Relaxed structures from a DFT study of P at the (21-31) twin boundary in hcp Ru

They can include metastable forms and reference structures, such as a clean host or a free molecule. Learned potentials proposed many of the starting structures, and made any amorphous part.

A slab (PRu168, net moment 0.1 μB), relaxed in r2SCAN with the first 24 atoms held:
169
Lattice="8.6692 6.1701 0 -6.474 6.1701 0 0 0 36.56" pbc="T T F"
Ru -3.426 5.297 16.71
Ru 1.621 5.297 16.71
Ru 6.669 5.297 16.71
Ru -2.357 2.965 16.772
Ru 2.691 2.965 16.772
Ru 1.265 9.135 16.772
Ru 0.242 3.263 17.549
Ru -1.184 9.433 17.549
Ru 3.864 9.433 17.549
Ru -5.107 6.9 17.895
Ru -0.059 6.9 17.895
Ru 4.989 6.9 17.895
Ru -2.416 6.271 18.692
Ru 2.632 6.271 18.692
Ru 7.679 6.271 18.692
Ru -1.924 2.556 19.03
Ru 3.123 2.556 19.03
Ru 1.697 8.726 19.03
Ru -0.541 4.71 19.712
Ru 4.506 4.71 19.712
Ru 3.08 10.88 19.712
Ru 0.541 2.297 19.809
Ru -0.885 8.467 19.809
Ru 4.162 8.467 19.809
P 1.968 5.687 6.049
Ru 4.441 6.002 6.433
Ru -5.611 5.997 6.487
Ru -0.464 6.018 6.467
Ru 0.542 3.557 6.58
Ru -0.85 9.747 6.625
Ru 4.202 9.753 6.614
Ru -1.923 3.942 7.245
Ru 3.095 3.884 7.251
Ru 1.699 10.121 7.255
Ru -0.9 1.531 7.417
Ru -2.291 7.674 7.42
Ru 2.689 7.697 7.373
Ru 1.644 1.766 8.092
Ru 0.199 7.942 8.132
Ru 5.25 7.908 8.089
Ru -3.787 5.572 8.192
Ru 6.325 5.562 8.193
Ru 1.26 5.562 8.29
Ru -1.258 5.819 8.94
Ru 3.807 5.818 8.93
Ru 2.357 11.988 8.943
Ru -0.163 3.421 9.073
Ru -1.584 9.574 9.099
Ru 3.464 9.592 9.089
Ru -2.692 3.73 9.803
Ru 2.353 3.722 9.825
Ru 0.929 9.896 9.817
Ru -3.034 7.484 9.972
Ru 2.013 7.487 9.974
Ru 7.051 7.485 9.969
Ru 0.911 1.62 10.69
Ru -0.512 7.785 10.707
Ru 4.529 7.787 10.692
Ru -4.489 5.383 10.822
Ru 5.603 5.387 10.819
Ru 0.548 5.381 10.866
Ru -1.972 5.668 11.561
Ru 3.082 5.67 11.556
Ru 1.654 11.846 11.557
Ru -0.89 3.261 11.704
Ru 4.16 3.259 11.708
Ru 2.736 9.433 11.706
Ru -3.417 3.568 12.4
Ru 1.629 3.562 12.409
Ru 0.207 9.742 12.403
Ru -3.765 7.316 12.569
Ru 1.286 7.319 12.574
Ru 6.328 7.316 12.569
Ru 0.183 1.429 13.312
Ru -1.244 7.601 13.317
Ru 3.806 7.6 13.315
Ru -5.232 5.206 13.443
Ru -0.184 5.206 13.448
Ru 4.863 5.207 13.442
Ru -2.7 5.504 14.166
Ru 2.349 5.504 14.167
Ru 7.395 5.505 14.166
Ru -1.618 3.083 14.28
Ru 3.432 3.086 14.283
Ru 2.006 9.256 14.283
Ru 0.881 3.381 14.974
Ru -0.543 9.554 14.971
Ru 4.504 9.553 14.97
Ru -4.456 7.172 15.222
Ru 0.591 7.173 15.224
Ru 5.64 7.173 15.223
Ru -0.496 1.285 15.955
Ru 4.164 5.069 16.048
Ru -1.923 7.455 15.956
Ru 3.126 7.454 15.955
Ru 2.738 11.24 16.048
Ru -0.885 5.07 16.053
Ru -3.024 4.407 20.518
Ru 2.023 4.407 20.518
Ru 0.597 10.577 20.519
Ru -4.125 6.786 20.627
Ru 0.923 6.786 20.627
Ru 5.971 6.786 20.627
Ru -0.169 0.356 21.378
Ru -1.595 6.526 21.377
Ru 3.452 6.526 21.378
Ru -1.253 2.749 21.593
Ru 3.795 2.749 21.593
Ru 2.368 8.919 21.593
Ru 1.266 2.454 22.278
Ru -0.16 8.624 22.278
Ru 4.888 8.624 22.278
Ru -4.869 4.862 22.37
Ru 0.179 4.862 22.37
Ru 5.226 4.862 22.37
Ru -2.346 4.566 23.111
Ru 2.702 4.566 23.111
Ru 1.276 10.736 23.112
Ru -3.411 6.968 23.261
Ru 1.637 6.968 23.261
Ru 6.684 6.968 23.261
Ru 0.539 0.504 23.981
Ru -0.888 6.674 23.981
Ru 4.16 6.674 23.982
Ru -0.538 2.925 24.153
Ru -1.965 9.095 24.152
Ru 3.083 9.095 24.153
Ru 1.99 2.623 24.86
Ru 0.564 8.793 24.86
Ru 5.611 8.793 24.86
Ru -4.138 5.031 24.991
Ru 0.91 5.03 24.991
Ru 5.958 5.031 24.991
Ru -1.613 4.742 25.731
Ru 3.435 4.742 25.731
Ru 2.008 10.911 25.731
Ru -2.683 7.145 25.862
Ru 2.366 7.146 25.863
Ru 7.413 7.145 25.861
Ru -5.206 6.844 26.583
Ru -0.158 6.845 26.581
Ru 4.89 6.846 26.582
Ru 0.179 3.085 26.746
Ru -1.249 9.256 26.747
Ru 3.8 9.256 26.747
Ru -2.332 2.77 27.479
Ru 2.714 2.773 27.479
Ru 1.287 8.943 27.479
Ru -3.43 5.178 27.616
Ru 1.618 5.178 27.616
Ru 6.665 5.179 27.615
Ru -0.522 1.111 28.449
Ru -0.902 4.924 28.358
Ru 4.144 4.926 28.36
Ru -1.949 7.282 28.445
Ru 3.102 7.285 28.448
Ru 2.72 11.092 28.361
Ru -4.49 7.056 29.139
Ru 0.555 7.056 29.136
Ru 5.611 7.057 29.143
Ru 0.952 3.302 29.303
Ru -0.475 9.472 29.302
Ru 4.575 9.469 29.301
Ru -1.59 2.938 29.938
Ru 3.455 2.931 29.943
Ru 2.019 9.097 29.943
Ru -2.724 5.345 30.065
Ru 2.32 5.347 30.066
Ru 7.369 5.344 30.064

A slab (PRu167, net moment 0.4 μB), relaxed in r2SCAN with the first 24 atoms held:
168
Lattice="8.6692 6.1701 0 -6.474 6.1701 0 0 0 36.56" pbc="T T F"
Ru -3.426 5.297 16.71
Ru 1.621 5.297 16.71
Ru 6.669 5.297 16.71
Ru -2.357 2.965 16.772
Ru 2.691 2.965 16.772
Ru 1.265 9.135 16.772
Ru 0.242 3.263 17.549
Ru -1.184 9.433 17.549
Ru 3.864 9.433 17.549
Ru -5.107 6.9 17.895
Ru -0.059 6.9 17.895
Ru 4.989 6.9 17.895
Ru -2.416 6.271 18.692
Ru 2.632 6.271 18.692
Ru 7.679 6.271 18.692
Ru -1.924 2.556 19.03
Ru 3.123 2.556 19.03
Ru 1.697 8.726 19.03
Ru -0.541 4.71 19.712
Ru 4.506 4.71 19.712
Ru 3.08 10.88 19.712
Ru 0.541 2.297 19.809
Ru -0.885 8.467 19.809
Ru 4.162 8.467 19.809
Ru -5.606 5.985 6.495
Ru -0.562 5.988 6.495
Ru 4.487 5.984 6.496
Ru 0.577 3.571 6.618
Ru -0.858 9.738 6.617
Ru 4.202 9.749 6.623
Ru -1.927 3.945 7.255
Ru 3.119 3.945 7.256
Ru 1.695 10.111 7.257
Ru -0.898 1.529 7.423
Ru -2.327 7.699 7.425
Ru 2.729 7.7 7.419
Ru 1.643 1.751 8.115
Ru 0.219 7.924 8.111
Ru 5.266 7.919 8.111
Ru -3.784 5.565 8.199
Ru 1.262 5.567 8.197
Ru 6.313 5.563 8.197
Ru -1.263 5.819 8.944
Ru 3.785 5.82 8.944
Ru 2.359 11.989 8.943
Ru -0.166 3.413 9.082
Ru -1.593 9.583 9.081
Ru 3.457 9.58 9.082
Ru -2.701 3.725 9.815
Ru 2.345 3.725 9.814
Ru 0.92 9.895 9.814
Ru -3.04 7.487 9.979
Ru 2.008 7.487 9.978
Ru 7.055 7.486 9.977
Ru 0.909 1.616 10.702
Ru -0.517 7.787 10.702
Ru 4.531 7.786 10.703
Ru -4.491 5.386 10.828
Ru 0.556 5.386 10.828
Ru 5.604 5.385 10.828
Ru -1.967 5.671 11.559
Ru 3.081 5.671 11.559
Ru 1.655 11.841 11.559
Ru -0.889 3.26 11.706
Ru 4.158 3.261 11.706
Ru 2.732 9.431 11.706
Ru -3.419 3.568 12.402
Ru 1.629 3.569 12.402
Ru 0.202 9.738 12.402
Ru -3.765 7.316 12.572
Ru 1.283 7.316 12.571
Ru 6.33 7.316 12.572
Ru 0.184 1.429 13.315
Ru -1.242 7.6 13.315
Ru 3.806 7.599 13.315
Ru -5.232 5.206 13.444
Ru -0.185 5.206 13.444
Ru 4.863 5.206 13.444
Ru -2.7 5.505 14.168
Ru 2.347 5.505 14.167
Ru 7.395 5.504 14.168
Ru -1.617 3.085 14.281
Ru 3.431 3.084 14.281
Ru 2.005 9.254 14.281
Ru 0.881 3.383 14.972
Ru -0.545 9.553 14.972
Ru 4.503 9.553 14.972
Ru -4.456 7.173 15.223
Ru 0.592 7.173 15.223
Ru 5.639 7.173 15.223
Ru -0.496 1.285 15.956
Ru -0.884 5.07 16.048
Ru 4.163 5.07 16.049
Ru -1.922 7.455 15.956
Ru 3.125 7.455 15.957
Ru 2.737 11.239 16.049
Ru -3.023 4.407 20.518
Ru 2.024 4.406 20.52
Ru 0.596 10.577 20.519
Ru -4.126 6.785 20.627
Ru 0.922 6.786 20.63
Ru 5.971 6.786 20.627
Ru -0.17 0.355 21.377
Ru -1.597 6.526 21.378
Ru 3.453 6.526 21.378
Ru -1.254 2.749 21.592
Ru 3.794 2.748 21.595
Ru 2.369 8.92 21.593
Ru 1.266 2.455 22.279
Ru -0.158 8.625 22.28
Ru 4.888 8.624 22.277
Ru -4.869 4.86 22.372
Ru 0.179 4.863 22.376
Ru 5.227 4.862 22.371
Ru -2.346 4.567 23.113
Ru 2.703 4.568 23.107
Ru 1.277 10.735 23.111
Ru -3.412 6.969 23.263
Ru 1.637 6.969 23.264
Ru 6.683 6.967 23.26
Ru 0.538 0.503 23.981
Ru -0.888 6.678 23.982
Ru 4.159 6.674 23.984
Ru -0.543 2.925 24.148
Ru 3.085 9.098 24.15
Ru -1.961 9.098 24.153
Ru 1.988 2.626 24.858
Ru 0.568 8.786 24.867
Ru 5.61 8.793 24.862
Ru -4.138 5.03 24.992
Ru 0.907 5.033 24.976
Ru 5.962 5.027 24.993
Ru -1.616 4.744 25.727
Ru 3.435 4.739 25.732
Ru 2.015 10.905 25.734
Ru -2.681 7.148 25.868
Ru 2.373 7.138 25.883
Ru 7.411 7.141 25.859
Ru -5.203 6.848 26.576
Ru -0.163 6.848 26.605
Ru 4.895 6.844 26.583
Ru 0.181 3.094 26.753
Ru 3.796 9.242 26.761
Ru -1.249 9.257 26.75
Ru -2.33 2.78 27.472
Ru 2.718 2.765 27.465
Ru 1.282 8.934 27.492
Ru -3.432 5.186 27.613
Ru 1.598 5.162 27.563
Ru 6.676 5.172 27.61
Ru -0.932 4.935 28.34
Ru -0.514 1.115 28.441
Ru 4.158 4.929 28.364
Ru 2.717 11.096 28.357
Ru -1.949 7.301 28.471
Ru 3.122 7.305 28.47
Ru -4.484 7.055 29.139
Ru 5.624 7.073 29.123
Ru 0.595 7.026 29.172
Ru 0.902 3.261 29.292
Ru -0.481 9.481 29.302
Ru 4.58 9.471 29.302
P 2.206 5.229 29.829
Ru -1.61 2.919 29.946
Ru 3.439 2.938 29.928
Ru 2.012 9.16 29.943
Ru -2.732 5.347 30.071
Ru 7.368 5.369 30.064

A slab (PRu168, net moment 1.8 μB), relaxed in r2SCAN with the first 24 atoms held:
169
Lattice="8.6692 6.1701 0 -6.474 6.1701 0 0 0 36.56" pbc="T T F"
Ru -3.426 5.297 16.71
Ru 1.621 5.297 16.71
Ru 6.669 5.297 16.71
Ru -2.357 2.965 16.772
Ru 2.691 2.965 16.772
Ru 1.265 9.135 16.772
Ru 0.242 3.263 17.549
Ru -1.184 9.433 17.549
Ru 3.864 9.433 17.549
Ru -5.107 6.9 17.895
Ru -0.059 6.9 17.895
Ru 4.989 6.9 17.895
Ru -2.416 6.271 18.692
Ru 2.632 6.271 18.692
Ru 7.679 6.271 18.692
Ru -1.924 2.556 19.03
Ru 3.123 2.556 19.03
Ru 1.697 8.726 19.03
Ru -0.541 4.71 19.712
Ru 4.506 4.71 19.712
Ru 3.08 10.88 19.712
Ru 0.541 2.297 19.809
Ru -0.885 8.467 19.809
Ru 4.162 8.467 19.809
P 2.192 1.986 5.93
Ru -5.461 6.031 6.468
Ru -0.542 5.979 6.485
Ru 4.497 6.008 6.493
Ru 0.557 3.601 6.611
Ru -0.793 9.751 6.605
Ru 4.129 9.788 6.61
Ru 3.139 3.975 7.189
Ru 1.672 10.098 7.24
Ru -1.918 3.914 7.274
Ru -0.924 1.512 7.424
Ru -2.346 7.703 7.37
Ru 2.727 7.703 7.417
Ru 0.214 7.91 8.117
Ru 5.262 7.939 8.098
Ru 1.612 1.737 8.181
Ru -3.765 5.537 8.243
Ru 1.277 5.557 8.189
Ru 6.312 5.569 8.206
Ru -1.266 5.824 8.926
Ru 3.788 5.833 8.944
Ru 2.365 11.993 8.917
Ru -0.168 3.397 9.093
Ru -1.595 9.586 9.058
Ru 3.45 9.585 9.079
Ru -2.705 3.722 9.818
Ru 2.349 3.729 9.815
Ru 0.916 9.896 9.809
Ru -3.036 7.485 9.975
Ru 2.011 7.488 9.981
Ru 7.067 7.479 9.971
Ru 0.902 1.617 10.74
Ru -0.513 7.785 10.696
Ru 4.536 7.785 10.7
Ru -4.494 5.384 10.828
Ru 0.557 5.384 10.817
Ru 5.6 5.383 10.828
Ru -1.964 5.672 11.556
Ru 3.079 5.674 11.558
Ru 1.653 11.836 11.558
Ru -0.895 3.265 11.714
Ru 4.159 3.262 11.697
Ru 2.73 9.431 11.705
Ru -3.421 3.568 12.404
Ru 1.632 3.569 12.396
Ru 0.199 9.736 12.4
Ru -3.762 7.318 12.577
Ru 1.282 7.316 12.57
Ru 6.33 7.316 12.574
Ru 0.182 1.43 13.318
Ru -1.242 7.6 13.313
Ru 3.805 7.599 13.314
Ru -5.234 5.206 13.447
Ru -0.183 5.206 13.441
Ru 4.863 5.206 13.443
Ru -2.7 5.505 14.166
Ru 2.349 5.506 14.169
Ru 7.395 5.504 14.166
Ru -1.617 3.085 14.282
Ru 3.43 3.085 14.279
Ru 2.003 9.254 14.279
Ru 0.881 3.382 14.974
Ru -0.545 9.553 14.971
Ru 4.501 9.552 14.973
Ru -4.456 7.173 15.224
Ru 0.591 7.174 15.224
Ru 5.64 7.173 15.223
Ru -0.497 1.284 15.961
Ru -0.884 5.07 16.047
Ru -1.923 7.455 15.955
Ru 3.125 7.455 15.955
Ru 2.737 11.239 16.049
Ru 4.163 5.07 16.05
Ru -3.024 4.407 20.518
Ru 2.024 4.407 20.518
Ru 0.597 10.577 20.518
Ru -4.125 6.786 20.627
Ru 0.923 6.786 20.627
Ru 5.971 6.786 20.627
Ru -0.169 0.356 21.378
Ru -1.596 6.526 21.377
Ru 3.452 6.526 21.377
Ru -1.254 2.749 21.593
Ru 3.795 2.749 21.593
Ru 2.368 8.919 21.593
Ru 1.266 2.454 22.278
Ru -0.16 8.624 22.278
Ru 4.887 8.624 22.278
Ru -4.869 4.862 22.37
Ru 0.179 4.862 22.37
Ru 5.226 4.862 22.371
Ru -2.346 4.566 23.111
Ru 2.702 4.566 23.111
Ru 1.276 10.736 23.112
Ru -3.411 6.968 23.261
Ru 1.636 6.968 23.261
Ru 6.684 6.968 23.261
Ru 0.538 0.504 23.981
Ru -0.888 6.674 23.981
Ru 4.16 6.674 23.982
Ru -0.538 2.925 24.153
Ru -1.965 9.096 24.152
Ru 3.083 9.095 24.153
Ru 1.99 2.623 24.86
Ru 0.563 8.793 24.861
Ru 5.611 8.793 24.86
Ru -4.138 5.031 24.991
Ru 0.91 5.03 24.991
Ru 5.958 5.031 24.991
Ru -1.613 4.742 25.731
Ru 3.435 4.742 25.731
Ru 2.008 10.912 25.73
Ru -2.683 7.146 25.862
Ru 2.366 7.146 25.863
Ru 7.413 7.145 25.861
Ru -5.206 6.844 26.583
Ru -0.158 6.845 26.582
Ru 4.89 6.846 26.582
Ru 0.179 3.086 26.747
Ru -1.249 9.256 26.748
Ru 3.8 9.256 26.747
Ru -2.333 2.771 27.479
Ru 2.714 2.773 27.479
Ru 1.287 8.943 27.479
Ru -3.43 5.178 27.616
Ru 1.618 5.178 27.616
Ru 6.665 5.179 27.615
Ru -0.522 1.111 28.449
Ru -0.902 4.924 28.359
Ru 4.144 4.926 28.36
Ru -1.949 7.282 28.445
Ru 3.101 7.285 28.448
Ru 2.72 11.092 28.361
Ru -4.49 7.056 29.139
Ru 0.555 7.056 29.137
Ru 5.611 7.057 29.143
Ru 0.953 3.303 29.304
Ru -0.475 9.472 29.302
Ru 4.574 9.469 29.301
Ru -1.59 2.937 29.938
Ru 3.455 2.931 29.943
Ru 2.02 9.098 29.943
Ru -2.724 5.345 30.065
Ru 2.32 5.348 30.066
Ru 7.369 5.344 30.064
